Relaxed structures: P42/mnm V8N(110) on Pm-3m KMgH3(110)

2 cells of V8N(110) on 3 of KMgH3(110), with [001] along [1-10]; the film is strained by −2.8% and −4.9% in the plane and +3.7% along its normal. The learned potential PET-MAD placed the film on the substrate, for up to three pairs of terminations. DFT then relaxed up to 6 Å on each side of the interface, with the rest of the substrate held and the rest of the film rigid, and the same atoms of each slab alone.

The interface (63 H, 21 K, 21 Mg, 8 N and 64 V atoms), relaxed in r2SCAN+rVV10:
177
Lattice="0 5.6194 0 -11.9205 0 0 0 0 46.08" pbc="T T F"
H -9.935 4.112 7.03
H -5.962 4.112 7.03
H -1.988 4.112 7.03
K -7.949 5.52 8.053
K -3.975 5.52 8.053
K -0.002 5.52 8.053
H -7.951 2.632 8.378
H -3.977 2.632 8.378
H -0.003 2.632 8.378
Mg -9.934 2.913 8.392
Mg -5.961 2.913 8.392
Mg -1.987 2.913 8.392
H -9.937 1.316 9.569
H -5.963 1.316 9.569
H -1.99 1.316 9.569
H -9.936 4.159 9.806
H -5.963 4.159 9.806
H -1.989 4.159 9.806
H -7.949 0.005 11.083
H -3.975 0.005 11.083
H -0.002 0.005 11.083
K -7.949 2.779 11.104
K -3.975 2.779 11.104
K -0.002 2.779 11.104
Mg -9.934 5.608 11.065
Mg -5.961 5.608 11.065
Mg -1.987 5.608 11.065
H -9.934 1.405 12.485
H -5.96 1.405 12.485
H -1.987 1.405 12.485
H -9.934 4.215 12.485
H -5.96 4.215 12.485
H -1.987 4.215 12.485
K -7.947 0 13.89
K -3.974 0 13.89
K 0 0 13.89
Mg -9.934 2.81 13.89
H -7.947 2.81 13.89
Mg -5.96 2.81 13.89
H -3.974 2.81 13.89
Mg -1.987 2.81 13.89
H 0 2.81 13.89
H -9.934 1.405 15.295
H -5.96 1.405 15.295
H -1.987 1.405 15.295
H -9.934 4.215 15.295
H -5.96 4.215 15.295
H -1.987 4.215 15.295
Mg -9.934 0 16.7
H -7.947 0 16.7
Mg -5.96 0 16.7
H -3.974 0 16.7
Mg -1.987 0 16.7
H 0 0 16.7
K -7.947 2.81 16.7
K -3.974 2.81 16.7
K 0 2.81 16.7
H -9.934 1.405 18.104
H -5.96 1.405 18.104
H -1.987 1.405 18.104
H -9.934 4.215 18.104
H -5.96 4.215 18.104
H -1.987 4.215 18.104
K -7.947 0 19.509
K -3.974 0 19.509
K 0 0 19.509
Mg -9.934 2.81 19.509
H -7.947 2.81 19.509
Mg -5.96 2.81 19.509
H -3.974 2.81 19.509
Mg -1.987 2.81 19.509
H 0 2.81 19.509
H -9.941 1.41 20.949
H -5.997 1.396 20.879
H -1.96 1.4 20.883
H -5.999 4.205 20.884
H -1.957 4.207 20.908
H -9.942 4.201 20.963
Mg -6.034 5.599 22.238
H -3.982 5.6 22.165
Mg -1.916 0.007 22.269
K -8.016 2.798 22.34
K -3.952 2.808 22.347
H -11.89 5.613 22.317
H -7.999 5.606 22.314
Mg -9.954 0.004 22.38
K -0.001 2.811 22.418
H -6.028 1.373 23.643
H -1.956 1.41 23.693
H -6.038 4.183 23.677
H -1.938 4.243 23.768
H -9.971 1.368 23.895
H -9.963 4.269 23.952
K -3.931 0.071 24.566
H -8.089 2.702 25.04
K -7.904 0.011 25.082
K -0.069 0.088 25.115
Mg -6.186 2.724 25.145
H -11.868 2.758 25.149
H -4.063 2.751 25.177
Mg -9.978 2.836 25.411
Mg -1.876 2.931 25.489
H -5.365 4.329 26.277
V -4.245 2.92 26.938
H -0.927 4.258 26.923
V -4.322 0.153 27.044
H -7.623 4.138 27
N -10.207 2.873 27.768
N -10.235 0.081 27.922
V -6.224 4.33 28.106
V -2.269 4.358 28.095
V -6.212 1.523 28.238
V -2.31 1.503 28.243
V -11.554 4.293 28.249
V -8.892 4.306 28.237
N -4.263 1.548 28.29
N -4.226 4.332 28.301
V -11.54 1.483 28.4
V -8.925 1.471 28.42
V -4.254 0.111 29.71
V -4.252 2.948 29.692
V -7.296 0.097 29.888
V -1.216 0.097 29.904
V -7.284 2.914 29.875
V -1.234 2.91 29.88
V -10.222 2.905 30.011
V -10.221 0.071 30.072
V -5.789 1.51 31.303
V -2.731 1.51 31.31
V -5.785 4.321 31.308
V -2.728 4.318 31.319
V -11.729 1.501 31.465
V -8.711 1.503 31.461
V -11.715 4.3 31.455
V -8.718 4.306 31.453
V -4.26 0.101 32.614
V -4.259 2.913 32.617
V -7.168 0.1 32.904
V -1.349 0.094 32.902
V -7.168 2.91 32.904
V -1.349 2.904 32.902
V -10.219 0.097 33.11
V -10.219 2.907 33.11
N -10.223 1.502 34.53
V -8.336 1.504 34.548
V -5.627 1.5 34.548
V -2.889 1.502 34.549
V -0.187 1.499 34.548
N -10.223 4.311 34.53
V -8.336 4.313 34.548
V -5.627 4.31 34.548
V -2.889 4.312 34.549
V -0.187 4.309 34.548
N -4.259 0.097 34.558
N -4.259 2.907 34.558
V -10.222 0.095 35.974
V -10.222 2.905 35.974
V -7.142 0.095 36.21
V -1.375 0.094 36.214
V -7.142 2.904 36.21
V -1.375 2.904 36.214
V -4.256 0.097 36.505
V -4.256 2.907 36.505
V -11.707 1.499 37.557
V -8.732 1.496 37.555
V -11.707 4.308 37.557
V -8.732 4.306 37.555
V -5.819 1.494 37.882
V -2.703 1.5 37.889
V -5.819 4.304 37.882
V -2.703 4.309 37.889
V -10.222 0.092 38.997
V -10.222 2.902 38.997
V -7.48 0.085 39.088
V -1.042 0.095 39.092
V -7.48 2.895 39.088
V -1.042 2.904 39.092

The strained slab of P42/mnm V8N(110) alone (8 N and 64 V atoms), relaxed in r2SCAN+rVV10:
72
Lattice="0 5.6194 0 -11.9205 0 0 0 0 25.6" pbc="T T F"
V -4.289 0.07 6.736
V -4.287 2.88 6.737
N -10.243 0.084 7.751
N -10.243 2.894 7.751
V -6.225 1.476 7.948
V -2.34 1.476 7.944
V -6.224 4.286 7.947
V -2.34 4.286 7.944
N -4.281 1.476 8.002
N -4.281 4.286 8.002
V -11.545 1.489 8.096
V -8.941 1.489 8.097
V -11.545 4.298 8.096
V -8.941 4.299 8.097
V -4.282 0.072 9.442
V -4.282 2.881 9.442
V -7.302 0.077 9.631
V -1.263 0.075 9.63
V -7.302 2.887 9.631
V -1.263 2.885 9.63
V -10.243 0.08 9.859
V -10.243 2.89 9.859
V -5.808 1.48 11.065
V -2.756 1.479 11.064
V -5.808 4.29 11.065
V -2.756 4.288 11.064
V -11.757 1.481 11.239
V -8.728 1.484 11.24
V -11.758 4.291 11.239
V -8.728 4.294 11.24
V -4.282 0.075 12.374
V -4.281 2.885 12.374
V -7.192 0.08 12.667
V -1.372 0.073 12.665
V -7.192 2.889 12.667
V -1.372 2.883 12.665
V -10.243 0.076 12.872
V -10.243 2.886 12.872
N -4.282 0.077 14.32
N -10.247 1.481 14.292
V -8.36 1.483 14.31
V -5.651 1.48 14.31
V -2.912 1.481 14.312
V -0.21 1.479 14.31
N -4.282 2.886 14.32
N -10.247 4.291 14.292
V -8.36 4.293 14.31
V -5.651 4.29 14.31
V -2.912 4.291 14.312
V -0.21 4.288 14.31
V -10.245 0.075 15.736
V -10.245 2.884 15.736
V -7.165 0.074 15.973
V -1.398 0.073 15.976
V -7.165 2.884 15.973
V -1.398 2.883 15.976
V -4.28 0.076 16.267
V -4.28 2.886 16.267
V -11.731 1.478 17.32
V -8.755 1.476 17.317
V -11.731 4.288 17.32
V -8.755 4.285 17.317
V -5.843 1.474 17.645
V -5.843 4.283 17.645
V -2.726 1.479 17.651
V -2.726 4.289 17.651
V -10.245 0.072 18.759
V -10.245 2.881 18.759
V -7.503 0.064 18.85
V -1.066 0.074 18.854
V -7.503 2.874 18.85
V -1.066 2.884 18.854

The interface (63 H, 21 K, 21 Mg, 8 N and 64 V atoms), relaxed in r2SCAN+rVV10:
177
Lattice="0 5.6194 0 -11.9205 0 0 0 0 46.08" pbc="T T F"
H -9.935 4.112 6.734
H -5.962 4.112 6.734
H -1.988 4.112 6.734
K -7.949 5.52 7.757
K -3.975 5.52 7.757
K -0.002 5.52 7.757
H -7.951 2.632 8.082
H -3.977 2.632 8.082
H -0.003 2.632 8.082
Mg -9.934 2.913 8.096
Mg -5.961 2.913 8.096
Mg -1.987 2.913 8.096
H -9.937 1.316 9.273
H -5.963 1.316 9.273
H -1.99 1.316 9.273
H -9.936 4.159 9.51
H -5.963 4.159 9.51
H -1.989 4.159 9.51
H -7.949 0.005 10.787
H -3.975 0.005 10.787
H -0.002 0.005 10.787
K -7.949 2.779 10.808
K -3.975 2.779 10.808
K -0.002 2.779 10.808
Mg -9.934 5.608 10.769
Mg -5.961 5.608 10.769
Mg -1.987 5.608 10.769
H -9.934 1.405 12.189
H -5.96 1.405 12.189
H -1.987 1.405 12.189
H -9.934 4.215 12.189
H -5.96 4.215 12.189
H -1.987 4.215 12.189
K -7.947 0 13.594
K -3.974 0 13.594
K 0 0 13.594
Mg -9.934 2.81 13.594
H -7.947 2.81 13.594
Mg -5.96 2.81 13.594
H -3.974 2.81 13.594
Mg -1.987 2.81 13.594
H 0 2.81 13.594
H -9.934 1.405 14.999
H -5.96 1.405 14.999
H -1.987 1.405 14.999
H -9.934 4.215 14.999
H -5.96 4.215 14.999
H -1.987 4.215 14.999
Mg -9.934 0 16.404
H -7.947 0 16.404
Mg -5.96 0 16.404
H -3.974 0 16.404
Mg -1.987 0 16.404
H 0 0 16.404
K -7.947 2.81 16.404
K -3.974 2.81 16.404
K 0 2.81 16.404
H -9.934 1.405 17.808
H -5.96 1.405 17.808
H -1.987 1.405 17.808
H -9.934 4.215 17.808
H -5.96 4.215 17.808
H -1.987 4.215 17.808
K -7.947 0 19.213
K -3.974 0 19.213
K 0 0 19.213
Mg -9.934 2.81 19.213
H -7.947 2.81 19.213
Mg -5.96 2.81 19.213
H -3.974 2.81 19.213
Mg -1.987 2.81 19.213
H 0 2.81 19.213
H -9.934 1.42 20.614
H -5.958 1.408 20.624
H -1.988 1.408 20.624
H -9.934 4.217 20.602
H -5.956 4.215 20.617
H -1.991 4.215 20.617
H -11.918 0.01 21.977
Mg -9.933 0.007 21.962
H -7.949 0.01 21.977
H -3.973 0.021 21.995
K -7.918 2.828 22.027
K -3.973 2.814 22.022
K -0.029 2.828 22.027
Mg -5.912 5.612 22.034
Mg -2.034 5.612 22.034
H -9.933 4.21 23.413
H -5.923 4.212 23.448
H -2.023 4.213 23.449
H -5.981 1.391 23.46
H -1.965 1.391 23.46
H -9.933 1.475 23.467
K -11.899 0.034 24.572
K -7.967 0.034 24.572
H -3.973 2.792 24.649
Mg -5.803 2.723 24.92
Mg -2.143 2.723 24.92
Mg -9.933 2.882 24.955
H -7.735 3.148 25.148
H -0.21 3.148 25.148
K -3.973 5.545 25.161
H -9.933 5.053 26.126
H -6.178 4.647 26.603
H -1.767 4.647 26.604
V -7.432 3.309 27.02
V -0.513 3.308 27.021
V -6.973 0.595 27.379
V -0.973 0.594 27.38
V -9.933 0.899 27.439
V -9.933 3.835 27.47
V -5.569 1.922 28.246
V -2.375 1.921 28.246
V -5.525 4.644 28.452
V -2.421 4.643 28.453
V -11.428 2.058 28.874
V -8.437 2.059 28.874
V -11.482 4.883 28.884
V -8.384 4.884 28.884
V -3.972 3.228 29.847
V -3.972 0.491 29.862
V -6.806 0.574 30.142
V -1.139 0.573 30.142
V -6.837 3.363 30.141
V -1.107 3.362 30.142
V -9.933 0.628 30.423
V -9.933 3.443 30.433
N -3.972 0.52 31.812
V -11.816 2.004 31.832
V -8.05 2.006 31.831
N -3.972 3.331 31.799
V -5.344 4.732 31.817
V -2.601 4.731 31.817
V -11.818 4.812 31.837
V -8.047 4.814 31.836
V -5.34 1.926 31.876
V -2.604 1.925 31.877
N -9.933 1.997 31.863
N -9.933 4.814 31.869
V -9.933 0.574 33.285
V -9.933 3.384 33.285
V -6.883 0.578 33.492
V -1.062 0.574 33.494
V -6.883 3.388 33.492
V -1.062 3.383 33.494
V -3.971 0.577 33.79
V -3.971 3.386 33.79
V -11.444 1.979 34.921
V -8.419 1.981 34.919
V -11.444 4.788 34.921
V -8.419 4.79 34.919
V -5.492 1.98 35.092
V -2.45 1.981 35.091
V -5.492 4.79 35.092
V -2.45 4.79 35.091
V -9.933 0.575 36.291
V -9.933 3.384 36.291
V -6.995 0.573 36.509
V -0.949 0.575 36.509
V -6.995 3.383 36.509
V -0.949 3.385 36.509
V -3.973 0.575 36.695
V -3.973 3.385 36.695
V -11.249 1.985 38.017
V -8.621 1.983 38.008
V -11.249 4.794 38.017
V -8.621 4.793 38.008
N -3.969 1.979 38.109
N -3.969 4.789 38.109
V -5.91 1.974 38.224
V -2.034 1.979 38.226
V -5.91 4.784 38.224
V -2.034 4.789 38.226
N -9.934 0.579 38.386
N -9.934 3.389 38.386
V -3.986 0.571 39.416
V -3.986 3.381 39.416

The strained slab of P42/mnm V8N(110) alone (8 N and 64 V atoms), relaxed in r2SCAN+rVV10:
72
Lattice="0 5.6194 0 -11.9205 0 0 0 0 25.6" pbc="T T F"
V -7.201 0.597 6.719
V -0.747 0.606 6.717
V -7.201 3.406 6.719
V -0.747 3.416 6.717
V -9.936 0.6 6.789
V -9.935 3.409 6.789
V -5.51 2.008 7.9
V -2.436 2.013 7.897
V -5.509 4.818 7.9
V -2.436 4.822 7.897
V -11.441 2.009 8.252
V -8.425 2.006 8.252
V -11.441 4.818 8.252
V -8.425 4.816 8.252
V -3.972 0.608 9.35
V -3.972 3.418 9.35
V -6.849 0.604 9.588
V -1.095 0.605 9.587
V -6.849 3.413 9.588
V -1.095 3.415 9.587
V -9.933 0.603 9.835
V -9.933 3.413 9.835
N -3.972 0.607 11.288
V -11.81 2.008 11.269
N -9.933 2.008 11.285
V -8.056 2.01 11.268
V -5.349 2.012 11.264
V -2.595 2.012 11.265
N -3.972 3.417 11.288
V -11.81 4.817 11.269
N -9.933 4.818 11.285
V -8.056 4.819 11.268
V -5.349 4.822 11.264
V -2.595 4.822 11.265
V -9.932 0.603 12.726
V -9.932 3.413 12.726
V -6.882 0.607 12.932
V -1.062 0.603 12.934
V -6.882 3.417 12.932
V -1.062 3.413 12.934
V -3.971 0.606 13.231
V -3.971 3.416 13.231
V -11.443 2.008 14.362
V -8.419 2.01 14.36
V -11.443 4.818 14.362
V -8.419 4.82 14.36
V -5.492 2.009 14.532
V -2.45 2.01 14.532
V -5.492 4.819 14.532
V -2.45 4.82 14.532
V -9.933 0.604 15.731
V -9.933 3.414 15.731
V -6.995 0.603 15.949
V -0.949 0.605 15.95
V -6.995 3.412 15.949
V -0.949 3.414 15.95
V -3.972 0.605 16.136
V -3.972 3.414 16.136
V -8.621 2.013 17.449
V -8.621 4.823 17.449
V -11.248 2.014 17.457
N -3.968 2.009 17.55
V -11.248 4.824 17.457
N -3.968 4.818 17.55
V -5.909 2.004 17.665
V -2.034 2.009 17.666
V -5.909 4.813 17.665
V -2.034 4.819 17.666
N -9.934 0.609 17.826
N -9.934 3.419 17.826
V -3.985 0.601 18.857
V -3.985 3.41 18.857

The interface (63 H, 21 K, 21 Mg, 8 N and 64 V atoms), relaxed in r2SCAN+rVV10:
177
Lattice="0 5.6194 0 -11.9205 0 0 0 0 46.08" pbc="T T F"
H -9.935 4.112 6.756
H -5.962 4.112 6.756
H -1.988 4.112 6.756
K -7.949 5.52 7.779
K -3.975 5.52 7.779
K -0.002 5.52 7.779
H -7.951 2.632 8.105
H -3.977 2.632 8.105
H -0.003 2.632 8.105
Mg -9.934 2.913 8.118
Mg -5.961 2.913 8.118
Mg -1.987 2.913 8.118
H -9.937 1.316 9.296
H -5.963 1.316 9.296
H -1.99 1.316 9.296
H -9.936 4.159 9.532
H -5.963 4.159 9.532
H -1.989 4.159 9.532
H -7.949 0.005 10.809
H -3.975 0.005 10.809
H -0.002 0.005 10.809
K -7.949 2.779 10.83
K -3.975 2.779 10.83
K -0.002 2.779 10.83
Mg -9.934 5.608 10.791
Mg -5.961 5.608 10.791
Mg -1.987 5.608 10.791
H -9.934 1.405 12.211
H -5.96 1.405 12.211
H -1.987 1.405 12.211
H -9.934 4.215 12.211
H -5.96 4.215 12.211
H -1.987 4.215 12.211
K -7.947 0 13.616
K -3.974 0 13.616
K 0 0 13.616
Mg -9.934 2.81 13.616
H -7.947 2.81 13.616
Mg -5.96 2.81 13.616
H -3.974 2.81 13.616
Mg -1.987 2.81 13.616
H 0 2.81 13.616
H -9.934 1.405 15.021
H -5.96 1.405 15.021
H -1.987 1.405 15.021
H -9.934 4.215 15.021
H -5.96 4.215 15.021
H -1.987 4.215 15.021
Mg -9.934 0 16.426
H -7.947 0 16.426
Mg -5.96 0 16.426
H -3.974 0 16.426
Mg -1.987 0 16.426
H 0 0 16.426
K -7.947 2.81 16.426
K -3.974 2.81 16.426
K 0 2.81 16.426
H -9.934 1.405 17.831
H -5.96 1.405 17.831
H -1.987 1.405 17.831
H -9.934 4.215 17.831
H -5.96 4.215 17.831
H -1.987 4.215 17.831
K -7.947 0 19.235
K -3.974 0 19.235
K 0 0 19.235
Mg -9.934 2.81 19.235
H -7.947 2.81 19.235
Mg -5.96 2.81 19.235
H -3.974 2.81 19.235
Mg -1.987 2.81 19.235
H 0 2.81 19.235
H -9.928 1.419 20.633
H -2.005 1.426 20.638
H -9.931 4.224 20.628
H -5.956 4.223 20.648
H -2.003 4.219 20.635
H -5.957 1.418 20.655
Mg -9.863 0.017 22.027
H -7.937 0.02 21.981
H -3.985 0.028 22.038
Mg -2.02 0.019 21.993
H -0.015 0.034 21.96
K -11.914 2.847 22.036
Mg -6.008 0.011 22.081
K -7.939 2.83 22.05
K -4.005 2.838 22.051
H -9.909 1.436 23.441
H -9.914 4.24 23.419
H -5.973 1.418 23.503
H -2.03 1.492 23.492
H -5.963 4.215 23.476
H -2.019 4.243 23.478
K -0.004 0.103 24.477
K -3.935 0.077 24.716
H -7.976 2.897 24.832
Mg -9.841 2.838 24.861
Mg -6.104 2.817 24.917
Mg -2.005 2.854 25.009
H -11.817 3.034 25.015
H -4.113 2.995 25.238
K -8.034 0.024 25.52
H -5.65 4.528 26.345
H -10.464 4.584 26.271
H -1.214 4.451 26.441
V -11.635 3.265 26.838
V -4.498 3.24 27.08
V -11.104 0.453 27.41
V -5.188 0.425 27.499
V -1.635 0.488 27.605
V -1.991 3.328 27.684
N -7.969 3.317 28.612
N -7.952 0.504 28.672
V -9.271 1.903 28.859
V -6.609 1.917 28.895
V -3.852 1.861 28.947
V -3.861 4.729 28.947
N -1.934 1.892 28.98
V -0.007 1.965 29.017
V -9.268 4.714 28.962
V -6.624 4.716 28.982
N -1.937 4.743 28.999
V -0.011 4.662 29.055
V -1.955 0.511 30.442
V -1.988 3.315 30.427
V -10.816 0.516 30.609
V -5.034 0.507 30.569
V -5.034 3.312 30.6
V -10.792 3.319 30.697
V -7.906 3.316 30.736
V -7.949 0.526 30.778
V -3.507 1.917 32.026
V -0.432 1.918 32.05
V -3.502 4.731 32.028
V -0.436 4.734 32.046
V -9.425 1.919 32.194
V -6.414 1.929 32.175
V -9.423 4.737 32.191
V -6.412 4.733 32.168
V -1.965 0.52 33.338
V -1.965 3.33 33.338
V -10.976 0.517 33.636
V -4.875 0.523 33.638
V -10.976 3.327 33.636
V -4.875 3.333 33.638
V -7.927 0.521 33.806
V -7.927 3.33 33.806
N -7.93 1.925 35.244
N -7.93 4.735 35.244
N -1.966 0.52 35.283
V -9.803 1.923 35.271
V -6.055 1.928 35.271
V -3.337 1.923 35.305
V -0.595 1.925 35.306
N -1.966 3.33 35.283
V -9.803 4.732 35.271
V -6.055 4.737 35.271
V -3.337 4.733 35.305
V -0.595 4.735 35.306
V -7.929 0.519 36.708
V -7.929 3.329 36.708
V -10.979 0.516 36.902
V -4.872 0.519 36.9
V -10.979 3.326 36.902
V -4.872 3.329 36.9
V -1.966 0.519 37.224
V -1.966 3.328 37.224
V -9.433 1.917 38.338
V -6.422 1.92 38.334
V -9.433 4.727 38.338
V -6.422 4.729 38.334
V -3.605 1.918 38.431
V -0.333 1.921 38.429
V -3.605 4.728 38.431
V -0.333 4.731 38.429
V -7.924 0.513 39.579
V -7.924 3.322 39.579

The strained slab of P42/mnm V8N(110) alone (8 N and 64 V atoms), relaxed in r2SCAN+rVV10:
72
Lattice="0 5.6194 0 -11.9205 0 0 0 0 25.6" pbc="T T F"
V -11.166 0.589 6.675
V -4.723 0.59 6.677
V -11.166 3.399 6.675
V -4.723 3.4 6.677
V -1.983 0.59 6.91
V -1.983 3.399 6.91
N -7.944 0.59 7.938
N -7.944 3.4 7.938
V -9.268 1.995 8.151
V -6.619 1.995 8.152
N -1.983 1.995 8.239
V -9.268 4.804 8.151
V -6.619 4.805 8.152
N -1.983 4.804 8.239
V -3.884 1.995 8.287
V -0.083 1.994 8.286
V -3.884 4.805 8.287
V -0.083 4.804 8.286
V -1.983 0.59 9.708
V -1.983 3.399 9.708
V -10.801 0.589 9.888
V -5.086 0.591 9.89
V -10.801 3.399 9.888
V -5.086 3.401 9.89
V -7.944 0.59 10.044
V -7.944 3.4 10.044
V -3.521 1.995 11.311
V -0.445 1.994 11.309
V -3.521 4.805 11.311
V -0.445 4.803 11.309
V -9.451 1.993 11.46
V -6.435 1.996 11.462
V -9.451 4.803 11.46
V -6.435 4.806 11.462
V -1.982 0.589 12.613
V -1.982 3.399 12.613
V -10.993 0.586 12.911
V -4.892 0.593 12.913
V -10.993 3.396 12.911
V -4.892 3.402 12.913
V -7.944 0.59 13.081
V -7.944 3.4 13.081
V -9.82 1.992 14.546
N -7.946 1.994 14.519
V -6.071 1.997 14.546
V -9.82 4.802 14.546
N -7.946 4.804 14.519
V -6.071 4.807 14.546
N -1.982 0.589 14.558
V -3.353 1.993 14.58
V -0.612 1.994 14.581
N -1.982 3.399 14.558
V -3.353 4.802 14.58
V -0.612 4.804 14.581
V -7.946 0.588 15.983
V -7.946 3.398 15.983
V -10.996 0.585 16.177
V -4.888 0.589 16.174
V -10.996 3.395 16.177
V -4.888 3.398 16.174
V -1.983 0.588 16.499
V -1.983 3.398 16.499
V -9.449 1.986 17.613
V -6.439 1.989 17.609
V -9.449 4.796 17.613
V -6.439 4.799 17.609
V -3.622 1.988 17.706
V -0.349 1.991 17.704
V -3.622 4.797 17.706
V -0.349 4.801 17.704
V -7.941 0.582 18.854
V -7.941 3.392 18.854
